Relaxed crystal structures

LuMoO4 (C2/c), relaxed in r2SCANh:
{"group": "C2/c", "cell": {"a": 6.877, "b": 10.831, "c": 5.011, "beta": 131.38}, "sites": [["Lu", "4e", 0, 0.1314, 0.25], ["Mo", "4e", 0, 0.6016, 0.25], ["O", "8f", 0.1497, 0.2929, 0.6425], ["O", "8f", 0.2466, 0.4662, 0.2103]]}

LuMoO4 (P-1), relaxed in r2SCANh:
{"group": "P-1", "cell": {"a": 5.093, "b": 5.499, "c": 5.511, "alpha": 98.93, "beta": 101.13, "gamma": 86.82}, "sites": [["Lu", "2i", 0.5348, 0.6995, 0.3006], ["Mo", "2i", 0.0277, 0.1731, 0.1906], ["O", "2i", 0.1993, 0.1406, 0.916], ["O", "2i", 0.7614, 0.0094, 0.5824], ["O", "2i", 0.2454, 0.4448, 0.3656], ["O", "2i", 0.7219, 0.3504, 0.1058]]}

ScMoO4 (P-1), no spin, relaxed in r2SCANh:
{"group": "P-1", "cell": {"a": 4.811, "b": 5.578, "c": 5.107, "alpha": 91.74, "beta": 94.75, "gamma": 88.63}, "sites": [["Sc", "2i", 0.49, 0.6604, 0.2683], ["Mo", "2i", 0.0177, 0.1379, 0.2156], ["O", "2i", 0.2454, 0.1297, 0.9271], ["O", "2i", 0.7983, 0.1085, 0.5797], ["O", "2i", 0.2715, 0.3722, 0.391], ["O", "2i", 0.7494, 0.3576, 0.1089]]}

BiScO4 (I41md), relaxed in r2SCANh:
{"group": "I4_1md", "cell": {"a": 6.846, "c": 6.554}, "sites": [["Bi", "4a", 0, 0, 0], ["Sc", "4a", 0, 0, 0.4826], ["O", "8b", 0, 0.3101, -0.0043], ["O", "8b", 0, 0.3039, 0.4867]]}
